Relaxed crystal structures

Ag2Se (Cmcm), relaxed in r2SCAN:
{"group": "Cmcm", "cell": {"a": 3.976, "b": 13.66, "c": 4.252}, "sites": [["Ag", "4c", 0, 0.0747, 0.25], ["Ag", "4c", 0, 0.7417, 0.25], ["Se", "4c", 0, 0.3912, 0.25]]}

Ag2Se (P21/c), relaxed in r2SCAN:
{"group": "P2_1/n", "cell": {"a": 4.431, "b": 7.074, "c": 8.059, "beta": 104.63}, "sites": [["Ag", "4e", 0.7711, 0.0246, 0.3382], ["Ag", "4e", 0.2268, 0.3587, 0.4611], ["Se", "4e", 0.3291, 0.2463, 0.1539]]}

Ag2Se (P4212), relaxed in r2SCAN:
{"group": "P42_12", "cell": {"a": 5.687, "c": 4.343}, "sites": [["Ag", "4e", 0.3043, 0.3043, 0], ["Se", "2c", 0, 0.5, 0.3541]]}

Ag2Se (R-3), relaxed in r2SCAN:
{"group": "R-3", "cell": {"a": 13.776, "c": 7.329}, "sites": [["Ag", "18f", 0.1294, 0.1211, 0.3285], ["Ag", "18f", 0.2516, 0.1181, 0.0066], ["Se", "18f", 0.2083, 0.9853, 0.2855]]}

Ag2Se (P63/m), relaxed in r2SCAN:
{"group": "P6_3/m", "cell": {"a": 9.914, "c": 6.036}, "sites": [["Ag", "12i", 0.1205, 0.3503, 0], ["Se", "6h", 0.0815, 0.648, 0.25]]}

Ag2Se (R-3), relaxed in r2SCAN:
{"group": "R-3", "cell": {"a": 17.235, "c": 5.983}, "sites": [["Ag", "18f", 0.203, 0.1267, 0.0012], ["Ag", "18f", 0.2046, 0.1269, 0.5017], ["Se", "18f", 0.2468, 0.0372, 0.2515]]}

Ag2Se (P42/m), relaxed in r2SCAN:
{"group": "P4_2/m", "cell": {"a": 7.08, "c": 5.887}, "sites": [["Ag", "8k", 0.0204, 0.292, 0.2487], ["Se", "4j", 0.3149, 0.273, 0]]}
